Relaxed point defects in C5W6Al2 (P63/mmc)

Each is one defect in a periodic cell, named by the atoms that it adds and removes. Nearby atoms may have rearranged, and its site needn't be the most stable one. Unless it was free, the lattice is the bulk crystal's, which may come from another functional.

One Al vacancy (Al35C90W108), relaxed in r2SCAN:
233
Lattice="-8.7005 0 0 4.3502 -7.5348 0 0 0 41.9348" pbc="T T T"
Al -1.485 -5.869 1.172
Al 1.485 -5.869 1.172
Al -5.775 -3.375 1.172
Al -2.925 -3.375 1.172
Al 0 -3.349 1.162
Al -7.261 -0.802 1.172
Al -4.35 -0.837 1.157
Al -1.44 -0.802 1.172
W -4.35 -7.506 3.406
W -5.775 -5.038 3.406
W -2.925 -5.038 3.406
W 0 -5.029 3.394
W -7.246 -2.509 3.394
W -4.35 -2.506 3.392
W -1.455 -2.509 3.394
W -5.796 -0.003 3.392
W -2.905 -0.003 3.392
C -4.35 -5.86 4.788
C -1.453 -5.858 4.764
C 1.453 -5.858 4.764
C -5.801 -3.352 4.764
C -2.899 -3.352 4.764
C 0 -3.349 4.762
C -7.254 -0.836 4.764
C -4.35 -0.837 4.777
C -1.446 -0.836 4.764
W -2.899 -5.023 6.219
W 0 -5.023 6.215
W 2.899 -5.023 6.219
W -4.35 -2.512 6.218
W -1.45 -2.512 6.215
W 1.45 -2.512 6.215
W -5.801 0 6.218
W -2.9 0 6.218
W 0 -0.001 6.219
C -4.35 -5.86 7.629
C -1.45 -5.861 7.627
C 1.45 -5.861 7.627
C -5.8 -3.348 7.627
C -2.9 -3.348 7.627
C 0 -3.349 7.623
C -7.25 -0.837 7.627
C -4.35 -0.837 7.628
C -1.45 -0.837 7.627
W -2.9 -5.023 9.056
W 0 -5.023 9.055
W 2.9 -5.023 9.056
W -4.35 -2.511 9.056
W -1.45 -2.512 9.055
W 1.45 -2.512 9.055
W -5.8 0 9.056
W -2.9 0 9.056
W 0 0 9.056
C -4.35 -5.86 10.476
C -1.45 -5.86 10.475
C 1.45 -5.86 10.475
C -5.8 -3.349 10.475
C -2.9 -3.349 10.475
C 0 -3.349 10.475
C -7.25 -0.837 10.475
C -4.35 -0.837 10.476
C -1.45 -0.837 10.475
W -2.9 -5.023 11.892
W 0 -5.023 11.892
W 2.9 -5.023 11.892
W -4.35 -2.512 11.892
W -1.45 -2.512 11.892
W 1.45 -2.512 11.892
W -5.8 0 11.892
W -2.9 0 11.892
W 0 0 11.892
C -4.35 -5.86 13.324
C -1.45 -5.86 13.324
C 1.45 -5.86 13.324
C -5.8 -3.349 13.324
C -2.9 -3.349 13.324
C 0 -3.349 13.324
C -7.25 -0.837 13.324
C -4.35 -0.837 13.324
C -1.45 -0.837 13.324
W -2.9 -5.023 14.731
W 0 -5.023 14.731
W 2.9 -5.023 14.731
W -4.35 -2.512 14.731
W -1.45 -2.512 14.731
W 1.45 -2.512 14.731
W -5.8 0 14.731
W -2.9 0 14.731
W 0 0 14.731
C -4.35 -5.86 16.183
C -1.45 -5.86 16.183
C 1.45 -5.86 16.183
C -5.8 -3.349 16.183
C -2.9 -3.349 16.183
C 0 -3.349 16.183
C -7.25 -0.837 16.183
C -4.35 -0.837 16.183
C -1.45 -0.837 16.183
W -2.9 -5.023 17.556
W 0 -5.023 17.556
W 2.9 -5.023 17.556
W -4.35 -2.512 17.556
W -1.45 -2.512 17.556
W 1.45 -2.512 17.556
W -5.8 0 17.556
W -2.9 0 17.556
W 0 0 17.556
Al -4.35 -5.86 19.792
Al -1.45 -5.86 19.792
Al 1.45 -5.86 19.792
Al -5.8 -3.349 19.792
Al -2.9 -3.349 19.792
Al 0 -3.349 19.792
Al -7.25 -0.837 19.792
Al -4.35 -0.837 19.792
Al -1.45 -0.837 19.792
Al -2.9 -6.698 22.141
Al 0 -6.698 22.141
Al 2.9 -6.698 22.141
Al -4.35 -4.186 22.141
Al -1.45 -4.186 22.141
Al 1.45 -4.186 22.141
Al -5.8 -1.674 22.141
Al -2.9 -1.674 22.141
Al 0 -1.674 22.141
W -2.9 -5.023 24.377
W 0 -5.023 24.377
W 2.9 -5.023 24.377
W -4.35 -2.512 24.377
W -1.45 -2.512 24.377
W 1.45 -2.512 24.377
W -5.8 0 24.377
W -2.9 0 24.377
W 0 0 24.377
C -2.9 -6.698 25.75
C 0 -6.698 25.75
C 2.9 -6.698 25.75
C -4.35 -4.186 25.75
C -1.45 -4.186 25.75
C 1.45 -4.186 25.75
C -5.8 -1.674 25.75
C -2.9 -1.674 25.75
C 0 -1.674 25.75
W -2.9 -5.023 27.202
W 0 -5.023 27.202
W 2.9 -5.023 27.202
W -4.35 -2.512 27.202
W -1.45 -2.512 27.202
W 1.45 -2.512 27.202
W -5.8 0 27.202
W -2.9 0 27.202
W 0 0 27.202
C -2.9 -6.698 28.61
C 0 -6.698 28.61
C 2.9 -6.698 28.61
C -4.35 -4.186 28.61
C -1.45 -4.186 28.61
C 1.45 -4.186 28.61
C -5.8 -1.674 28.61
C -2.9 -1.674 28.61
C 0 -1.674 28.61
W -2.9 -5.023 30.04
W 0 -5.023 30.04
W 2.9 -5.023 30.04
W -4.35 -2.512 30.04
W -1.45 -2.512 30.04
W 1.45 -2.512 30.04
W -5.8 0 30.04
W -2.9 0 30.04
W 0 0 30.04
C -2.9 -6.698 31.459
C 0 -6.698 31.459
C 2.9 -6.698 31.459
C -4.35 -4.186 31.459
C -1.45 -4.186 31.459
C 1.45 -4.186 31.459
C -5.8 -1.674 31.459
C -2.9 -1.674 31.459
C 0 -1.675 31.459
W -2.9 -5.023 32.876
W 0 -5.023 32.877
W 2.9 -5.023 32.876
W -4.35 -2.512 32.876
W -1.45 -2.512 32.877
W 1.45 -2.512 32.877
W -5.8 0 32.876
W -2.9 0 32.876
W 0 0 32.876
C -2.901 -6.697 34.308
C 0 -6.697 34.307
C 2.901 -6.697 34.308
C -4.35 -4.187 34.308
C -1.45 -4.186 34.309
C 1.45 -4.186 34.309
C -5.801 -1.675 34.307
C -2.9 -1.675 34.307
C 0 -1.675 34.309
W -2.9 -5.023 35.715
W 0 -5.023 35.716
W 2.9 -5.023 35.715
W -4.35 -2.512 35.712
W -1.45 -2.512 35.716
W 1.45 -2.512 35.716
W -5.801 0 35.712
W -2.9 0 35.712
W 0 0 35.715
C -2.901 -6.697 37.165
C 0 -6.692 37.162
C 2.901 -6.697 37.165
C -4.35 -4.187 37.165
C -1.45 -4.186 37.171
C 1.45 -4.186 37.171
C -5.805 -1.677 37.162
C -2.896 -1.677 37.162
C 0 -1.674 37.171
W -2.901 -5.024 38.536
W 0 -5.024 38.547
W 2.901 -5.024 38.536
W -7.25 -2.511 38.547
W -4.35 -2.506 38.533
W -1.451 -2.511 38.547
W -5.796 -0.003 38.533
W -2.905 -0.003 38.533
W 0 0.001 38.536
Al -2.843 -6.731 40.757
Al 0 -6.704 40.784
Al 2.843 -6.731 40.757
Al -1.47 -4.197 40.795
Al 1.47 -4.197 40.795
Al -4.35 -4.12 40.757
Al -5.794 -1.671 40.784
Al -2.906 -1.671 40.784
Al 0 -1.652 40.795
